Relaxed structures: Cmm2 V2MoO8(010) on Pm-3m SrTiO3(110)

3 cells of V2MoO8(010) on 2 of SrTiO3(110), with [001] along [001]; the film is strained by +0.7% and −2.4% in the plane and +0.1% along its normal. The learned potential PET-MAD placed the film on the substrate, for up to three pairs of terminations. DFT then relaxed up to 6 Å on each side of the interface, with the rest of the substrate held and the rest of the film rigid, and the same atoms of each slab alone.

The interface (9 Mo, 114 O, 14 Sr, 14 Ti and 18 V atoms), relaxed in r2SCAN+rVV10:
169
Lattice="3.902 0 0 0 11.0365 0 0 0 60.48" pbc="T T F"
O 1.954 4.438 6.641
O 1.954 9.956 6.641
O 0.002 2.602 7.547
O 0.002 8.12 7.547
Sr 0.001 0.075 7.723
Ti 1.952 3.034 7.67
Sr 0.001 5.593 7.723
Ti 1.952 8.552 7.67
O 1.952 1.203 8.96
O 1.952 6.721 8.96
O 1.95 3.964 9.22
O 1.95 9.482 9.22
Ti 1.953 0.065 10.447
Ti 1.953 5.583 10.447
Sr 0.001 2.793 10.493
O 0 5.502 10.455
Sr 0.001 8.312 10.493
O 0 11.02 10.455
O 1.951 1.38 11.84
O 1.951 4.139 11.84
O 1.951 6.898 11.84
O 1.951 9.657 11.84
Sr 0 0 13.22
O 0 2.759 13.22
Ti 1.951 2.759 13.22
Sr 0 5.518 13.22
O 0 8.277 13.22
Ti 1.951 8.277 13.22
O 1.951 1.38 14.599
O 1.951 4.139 14.599
O 1.951 6.898 14.599
O 1.951 9.657 14.599
O 0 0 15.979
Ti 1.951 0 15.979
Sr 0 2.759 15.979
O 0 5.518 15.979
Ti 1.951 5.518 15.979
Sr 0 8.277 15.979
O 1.951 1.38 17.358
O 1.951 4.139 17.358
O 1.951 6.898 17.358
O 1.951 9.657 17.358
Sr 0 0 18.738
O 0 2.759 18.738
Ti 1.951 2.759 18.738
Sr 0 5.518 18.738
O 0 8.277 18.738
Ti 1.951 8.277 18.738
O 1.959 4.122 20.127
O 1.955 6.9 20.126
O 1.959 9.695 20.063
O 1.957 1.408 20.151
Sr 3.876 2.782 21.448
O 0.012 0.03 21.479
O 0.014 5.475 21.471
Ti 1.905 5.555 21.518
Sr 3.871 8.252 21.499
Ti 1.929 11.008 21.471
O 1.957 9.573 22.722
O 1.965 4.091 22.93
O 1.97 6.855 22.858
O 1.979 1.272 23.005
O 0.013 8.286 24.107
Sr 0.013 0.001 24.244
O 0.031 2.676 24.208
Ti 1.879 2.761 24.156
Ti 1.846 8.31 24.195
Sr 3.876 5.542 24.654
O 1.959 9.879 25.324
O 1.923 6.868 25.507
O 2.01 3.999 25.77
O 1.985 1.323 26.113
O 0.004 10.711 26.908
V 2.295 10.588 26.997
V 2.284 2.828 27.062
O 3.888 2.792 27.156
O 3.887 6.64 27.154
V 2.307 7.096 27.261
O 2.225 8.731 27.503
O 1.954 10.921 28.686
O 1.906 3.205 28.764
O 1.864 6.467 28.886
O 1.843 8.791 30.397
O 3.879 3.286 30.599
Mo 2.169 3.377 30.628
Mo 2.156 7.044 30.633
O 3.866 10.624 30.604
Mo 2.154 10.733 30.631
O 1.83 1.416 30.717
O 3.866 7.026 30.663
O 1.837 5.077 30.798
O 1.905 3.142 32.495
O 1.905 6.821 32.495
O 1.905 10.5 32.495
V 2.262 3.074 34.228
O 3.844 3.293 34.236
V 2.262 6.753 34.228
O 3.844 6.971 34.236
V 2.262 10.432 34.228
O 3.844 10.65 34.236
O 1.961 1.354 34.636
O 1.961 5.032 34.636
O 1.961 8.711 34.636
O 1.964 3.193 36.229
O 1.964 6.872 36.229
O 1.964 10.55 36.229
V 2.263 1.229 36.625
O 3.847 1.446 36.619
V 2.263 4.908 36.625
O 3.847 5.125 36.619
V 2.263 8.587 36.625
O 3.847 8.804 36.619
O 1.907 1.307 38.366
O 1.907 4.986 38.366
O 1.907 8.664 38.366
Mo 2.19 1.16 40.233
O 3.89 1.323 40.236
O 1.864 3.111 40.242
Mo 2.19 4.839 40.233
O 3.89 5.002 40.236
O 1.864 6.79 40.242
Mo 2.19 8.517 40.233
O 3.89 8.68 40.236
O 1.864 10.469 40.242
O 1.905 1.303 42.109
O 1.905 4.982 42.109
O 1.905 8.661 42.109
V 2.262 1.235 43.841
O 3.844 1.453 43.849
V 2.262 4.914 43.841
O 3.844 5.132 43.849
V 2.262 8.593 43.841
O 3.844 8.811 43.849
O 1.961 3.193 44.249
O 1.961 6.872 44.249
O 1.961 10.551 44.249
O 1.964 1.353 45.842
O 1.964 5.032 45.842
O 1.964 8.711 45.842
V 2.263 3.069 46.238
O 3.847 3.285 46.232
V 2.263 6.747 46.238
O 3.847 6.964 46.232
V 2.263 10.426 46.238
O 3.847 10.643 46.232
O 1.907 3.146 47.98
O 1.907 6.825 47.98
O 1.907 10.504 47.98
O 1.863 1.262 49.846
Mo 2.19 3.01 49.845
O 1.863 4.94 49.846
Mo 2.19 6.689 49.845
O 1.863 8.619 49.846
Mo 2.19 10.368 49.845
O 3.893 3.084 49.852
O 3.893 6.763 49.852
O 3.893 10.442 49.852
O 1.904 3.155 51.721
O 1.904 6.833 51.721
O 1.904 10.512 51.721
V 2.056 3.094 53.457
V 2.056 6.772 53.457
V 2.056 10.451 53.457
O 3.649 3.261 53.726
O 3.649 6.94 53.726
O 3.649 10.619 53.726
O 1.758 1.469 53.847
O 1.758 5.148 53.847
O 1.758 8.827 53.847

The strained slab of Cmm2 V2MoO8(010) alone (9 Mo, 72 O and 18 V atoms), relaxed in r2SCAN+rVV10:
99
Lattice="3.902 0 0 0 11.0365 0 0 0 40.32" pbc="T T F"
O 1.761 1.476 6.541
O 1.759 5.129 6.535
O 1.766 8.814 6.556
O 3.66 6.925 6.683
O 3.66 10.616 6.671
O 3.652 3.265 6.756
V 2.07 10.43 6.95
V 2.054 3.082 6.975
V 2.069 6.743 6.95
O 1.834 3.142 8.717
O 1.918 6.808 8.692
O 1.929 10.516 8.692
O 3.899 6.939 10.549
O 1.927 1.398 10.588
Mo 1.561 3.35 10.571
O 3.753 3.255 10.569
O 1.833 5.081 10.588
Mo 2.192 7.026 10.559
O 1.874 8.752 10.568
O 0.016 10.615 10.552
Mo 2.21 10.709 10.561
O 1.901 3.144 12.422
O 1.901 6.822 12.422
O 1.901 10.501 12.422
V 2.258 3.076 14.154
O 3.84 3.294 14.162
V 2.258 6.755 14.154
O 3.84 6.973 14.162
V 2.258 10.434 14.154
O 3.84 10.652 14.162
O 1.957 1.355 14.562
O 1.957 5.034 14.562
O 1.957 8.713 14.562
O 1.96 3.194 16.155
O 1.96 6.873 16.155
O 1.96 10.552 16.155
O 3.843 1.447 16.545
O 3.843 5.126 16.545
O 3.843 8.805 16.545
V 2.259 1.231 16.551
V 2.259 4.909 16.551
V 2.259 8.588 16.551
O 1.903 1.308 18.292
O 1.903 4.987 18.292
O 1.903 8.666 18.292
Mo 2.186 1.161 20.159
O 3.886 1.324 20.163
O 1.86 3.113 20.168
Mo 2.186 4.84 20.159
O 3.886 5.003 20.163
O 1.86 6.792 20.168
Mo 2.186 8.519 20.159
O 3.886 8.682 20.163
O 1.86 10.47 20.168
O 1.901 1.304 22.035
O 1.901 4.983 22.035
O 1.901 8.662 22.035
V 2.258 1.236 23.767
O 3.84 1.455 23.775
V 2.258 4.915 23.767
O 3.84 5.133 23.775
V 2.258 8.594 23.767
O 3.84 8.812 23.775
O 1.957 3.194 24.175
O 1.957 6.873 24.175
O 1.957 10.552 24.175
O 1.96 1.355 25.768
O 1.96 5.034 25.768
O 1.96 8.712 25.768
V 2.259 3.07 26.164
O 3.843 3.287 26.158
V 2.259 6.749 26.164
O 3.843 6.966 26.158
V 2.259 10.428 26.164
O 3.843 10.645 26.158
O 1.903 3.147 27.906
O 1.903 6.826 27.906
O 1.903 10.505 27.906
O 1.859 1.263 29.772
Mo 2.186 3.011 29.771
O 3.889 3.086 29.779
O 1.859 4.942 29.772
Mo 2.186 6.69 29.771
O 3.889 6.765 29.779
O 1.859 8.621 29.772
Mo 2.186 10.369 29.771
O 3.889 10.444 29.779
O 1.9 3.156 31.647
O 1.9 6.835 31.647
O 1.9 10.514 31.647
V 2.052 3.095 33.384
V 2.052 6.774 33.384
V 2.052 10.453 33.384
O 3.645 3.263 33.652
O 3.645 6.942 33.652
O 3.645 10.62 33.652
O 1.754 1.47 33.773
O 1.754 5.149 33.773
O 1.754 8.828 33.773
